Relaxed structures from a DFT study of a free-standing 0.72 nm thick (110) film of Al3Sc (Pm-3m); 5 atomic layers, both faces Al-terminated, with 4.2 O atoms/nm² adsorbed in an ordered layer on the top face

They can include metastable forms, forms that only their symmetry keeps from distorting, and reference structures, such as a clean host or a free molecule. Many lattices were held, and may come from another functional.

A film (8 Al, 1 O and 2 Sc atoms), relaxed in PBEsol:
11
Lattice="4.0866 0 0 0 5.7793 0 0 0 20.8" pbc="T T F"
Al 2.048 1.282 7.657
Al 2.048 4.238 7.657
Al 0.005 5.649 8.797
Sc 0.004 2.761 9.01
Al 2.048 1.333 10.457
Al 2.048 4.188 10.457
Sc 0.005 5.651 11.808
Al 0.005 2.761 11.912
Al 2.048 1.301 13.383
Al 2.048 4.222 13.382
O 2.049 2.762 14.32

A film (8 Al, 1 O and 2 Sc atoms), relaxed in PBEsol:
11
Lattice="4.0866 0 0 0 5.7793 0 0 0 20.8" pbc="T T F"
Al 1.914 1.445 7.621
Al 1.914 4.339 7.621
Al 3.964 0.003 8.735
Sc 3.967 2.892 9.037
Al 1.927 1.457 10.384
Al 1.927 4.328 10.385
Sc 3.959 0.002 11.663
Al 0.009 2.892 12.116
Al 2.033 1.342 13.185
Al 2.035 4.442 13.185
O 1.266 2.893 13.664

A film (8 Al, 1 O and 2 Sc atoms), relaxed in PBEsol:
11
Lattice="4.0866 0 0 0 5.7793 0 0 0 20.8" pbc="T T F"
Al 2.174 1.378 7.578
Al 2.174 4.405 7.578
Al 0.131 0.002 8.769
Sc 0.135 2.892 8.946
Al 2.166 1.45 10.4
Al 2.166 4.334 10.4
Sc 0.063 0.002 11.869
Al 0.123 2.892 11.866
Al 2.205 1.616 13.27
Al 2.205 4.168 13.27
O 2.859 0.002 13.661

A film (8 Al, 1 O and 2 Sc atoms), relaxed in r2SCAN:
11
Lattice="4.0866 0 0 0 5.7793 0 0 0 20.8" pbc="T T F"
Al 2.176 1.36 7.565
Al 2.176 4.424 7.565
Al 0.133 0.002 8.772
Sc 0.136 2.892 8.943
Al 2.169 1.447 10.397
Al 2.169 4.337 10.397
Sc 0.074 0.002 11.881
Al 0.149 2.892 11.883
Al 2.23 1.634 13.266
Al 2.23 4.149 13.266
O 2.759 0.002 13.675

A film (8 Al, 1 O and 2 Sc atoms), relaxed in PBEsol:
11
Lattice="4.0866 0 0 0 5.7793 0 0 0 20.8" pbc="T T F"
Al 2.048 1.317 7.634
Al 2.048 4.25 7.649
Al 0.005 5.673 8.764
Sc 0.005 2.786 9.024
Al 2.048 1.397 10.406
Al 2.048 4.238 10.43
Sc 0.005 5.76 11.798
Al 0.005 2.947 11.941
O 0.005 1.548 13.195
Al 2.048 4.28 13.201
Al 2.048 1.47 13.327

A film (8 Al, 1 O and 2 Sc atoms), relaxed in r2SCAN:
11
Lattice="4.0866 0 0 0 5.7793 0 0 0 20.8" pbc="T T F"
Al 2.048 1.304 7.626
Al 2.048 4.267 7.65
Al 0.005 5.677 8.748
Sc 0.005 2.785 9.011
Al 2.048 1.389 10.395
Al 2.048 4.224 10.439
Sc 0.005 5.759 11.802
Al 0.005 2.947 11.959
O 0.005 1.555 13.189
Al 2.048 4.275 13.213
Al 2.048 1.482 13.337
